Li2SrS2 (P-3m1)

This crystal was built from Li2SrSe2 (P-3m1; itself a constructed crystal) by replacing Se by S.

We optimised the atoms and lattice with plane-wave r2SCAN in VASP, keeping the symmetry. We then ran G0W0@r2SCAN (VASP) on the result.

Computing times, on virtual CPUs of a shared AMD EPYC server
Method | k-points | One run
r2SCAN (VASP) | 7×7×4 | not given
SCAN (GPAW) | 7×7×4 | 56 s on 2 CPUs
mBEEF (VASP) | 7×7×4 | not given
DD-r2SCANH (VASP) | 4×4×2 | not given
HSE06 (VASP) | 4×4×2 | not given
G0W0@r2SCAN (VASP) | 4×4×2 | not given
evGW0@PBEsol (VASP) | 4×4×2 | not given
G0W0+BSE (VASP) | 8×8×4 | not given
One run is the wall time to compute the 5-atom cell from scratch, at fixed geometry with those k-points, plus any analysis of its bands, orbitals and charges, which differs between methods. One run of DD-r2SCANH (VASP) leaves out the run for its permittivity. The time of a method with +BSE in its name includes its semilocal bands and screening, but not the run whose gap it borrows.

The G0W0@r2SCAN gap is rough, as its basis and k-mesh aren't fully converged. The formation energy's elemental references include the S8 molecule. For the thermal conductivity, force constants were fitted to randomly displaced supercells, with k-meshes of their own, for the phonons' Boltzmann equation with three-phonon, four-phonon and isotope scattering. The crystal is perfect, ordered and at its 0 K volume, and conduction and scattering by electrons are left out. With r2SCAN or PBEsol, half of about 90 measured crystals came within a fifth and nine in ten within a factor of 2, not counting the softest and most anharmonic, for which no value is given. Where no program gave Born charges under r2SCAN, PBEsol's were used, which in eleven tests changed a value by up to 4%. A learned potential lacks long-range dipole forces, and is typically 10 to 25% from DFT.

The crystal is trigonal (P-3m1). Its primitive cell in fractional coordinates:
a, b, c = 4.142, 4.142, 6.855 Å; α, β, γ = 90°, 90°, 120°
Li 0.3333 0.6667 0.3826
Li 0.6667 0.3333 0.6174
S 0.3333 0.6667 0.7385
S 0.6667 0.3333 0.2615
Sr 0 0 0

Band gap (eV): r2SCAN gives 3.66, G0W0@r2SCAN gives 5.13
Formation energy (eV/atom): r2SCAN gives −1.893
Volume per atom (Å³): r2SCAN gives 20.37
Mean lattice thermal conductivity at 300 K (W/(m K)): r2SCAN gives 5.73

In r2SCAN the gap is indirect; the valence edge is mainly S p; the conduction edge is mainly Sr d. The self-consistent evGW0@PBEsol in the program VASP gives a band gap of 5.01 eV. Excitons were added by the Bethe-Salpeter equation (G0W0+BSE, in VASP), on r2SCAN bands moved rigidly to the gap of G0W0@r2SCAN. In tests, such excitons' binding energies lay 10 to 90% above those of published calculations. The ions are held still. In a polar crystal their screening weakens the real binding, at times severalfold if it is well under 1 eV. The equation's k-mesh and limited bands can put its refractive index 5% off, or 10% near the absorption edge. Too narrow a borrowed gap puts the excitons too low by as much, and an index too high. In G0W0+BSE, the lowest direct exciton's binding energy is 0.67 eV, the lowest bright exciton's energy is 5.09 eV and the mean refractive index at 589 nm is 2.13. The binding energy counts from the smallest direct gap, and that exciton is dark or weak.

At 0 K, PBEsol in the program GPAW finds no imaginary vibration at the zone centre.